Relaxed structures: I-42d CuInS2(110) on F-43m GaAs(110)

1 cell of CuInS2(110) on 2 of GaAs(110), with [1-1-1] along [1-1-2]; the film is strained by +2.8% and +1.8% in the plane and −1.9% along its normal. The learned potential PET-MAD placed the film on the substrate, for up to three pairs of terminations. DFT then relaxed up to 6 Å on each side of the interface, with the rest of the substrate held and the rest of the film rigid, and the same atoms of each slab alone.

The strained slab of I-42d CuInS2(110) alone (12 Cu, 12 In and 24 S atoms), relaxed in r2SCAN+rVV10:
48
Lattice="3.9949 5.6497 0 -3.9949 5.6497 0 0 0 34.56" pbc="T T F"
S 0.056 1.183 6.745
S -0.221 6.771 6.651
In 1.842 7.747 7.34
Cu -2.013 7.853 7.361
Cu 0.024 5.533 8.547
S 1.859 4.064 8.617
In 0.033 10.975 8.706
S -1.833 4.055 8.814
S 0.087 6.838 10.507
In -2.032 8.186 10.605
Cu 1.992 8.193 10.577
S -0.129 1.163 10.725
S -2.128 3.991 12.41
In -0.02 5.347 12.515
Cu -0.02 11.005 12.516
S 2.089 3.994 12.623
S 0.092 1.169 14.315
Cu -2.017 8.181 14.421
In 1.977 8.171 14.422
S -0.131 6.816 14.528
S 1.867 3.991 16.222
Cu -0.02 5.355 16.328
In -0.02 10.997 16.326
S -1.906 3.994 16.435
S 0.092 6.819 18.126
In -2.017 8.171 18.234
Cu 1.978 8.181 18.232
S -0.131 1.166 18.339
S -2.128 3.991 20.033
In -0.02 5.347 20.138
Cu -0.02 11.005 20.139
S 2.089 3.994 20.246
S 0.092 1.169 21.938
Cu -2.017 8.181 22.044
In 1.977 8.171 22.046
S -0.131 6.816 22.151
S 1.874 3.99 23.832
S -1.915 4.015 24.046
Cu -0.003 5.351 23.986
In -0.036 11.017 23.963
S 0.168 6.886 25.733
In -1.961 8.144 25.848
S -0.142 1.243 25.943
Cu 2.004 8.387 25.993
In -0.15 4.927 27.196
Cu 0.003 10.666 27.179
S 2.054 4.008 27.802
S -2.194 3.942 27.917
